Relaxed structures: Fm-3m KH(100) on P4/nmm BiOI(001)

1 cell of KH(100) on 1 of BiOI(001), with [01-1] along [100]; the film is strained by +0.5% and +0.5% in the plane and +0.1% along its normal. The learned potential PET-MAD placed the film on the substrate, for up to three pairs of terminations. DFT then relaxed up to 6 Å on each side of the interface, with the rest of the substrate held and the rest of the film rigid, and the same atoms of each slab alone.

The interface (4 Bi, 7 H, 4 I, 7 K and 4 O atoms), relaxed in r2SCAN+rVV10:
26
Lattice="3.9947 0 0 0 3.9947 0 0 0 50.4" pbc="T T F"
I 1.996 0.003 7.418
Bi 3.992 1.995 9.276
O 0 0 10.493
O 1.997 1.996 10.493
Bi 1.997 0 11.713
I 0 1.997 13.556
I 1.997 0 16.658
Bi 0 1.997 18.501
O 0 0 19.718
O 1.997 1.997 19.717
Bi 1.998 0 20.933
I 0 1.996 22.798
H 1.993 1.987 26.146
K 3.99 3.985 26.105
K 1.99 1.987 28.93
H 3.988 3.984 28.911
H 1.993 1.983 31.733
K 3.99 3.98 31.733
K 1.993 1.983 34.548
H 3.99 3.98 34.548
H 1.993 1.983 37.362
K 3.99 3.98 37.362
K 2.002 1.991 40.17
H 3.988 3.984 40.175
H 1.987 1.982 42.938
K 3.99 3.98 42.984

The strained slab of Fm-3m KH(100) alone (7 H and 7 K atoms), relaxed in r2SCAN+rVV10:
14
Lattice="3.9947 0 0 0 3.9947 0 0 0 30.24" pbc="T T F"
H 1.987 1.973 6.72
K 3.993 3.974 6.683
K 1.996 1.976 9.504
H 3.988 3.972 9.5
H 2 1.971 12.307
K 0.003 3.968 12.307
K 2 1.971 15.121
H 0.003 3.968 15.121
H 2 1.971 17.936
K 0.003 3.968 17.936
K 2.01 1.979 20.744
H 0.001 3.972 20.748
H 1.995 1.97 23.511
K 0.003 3.968 23.558
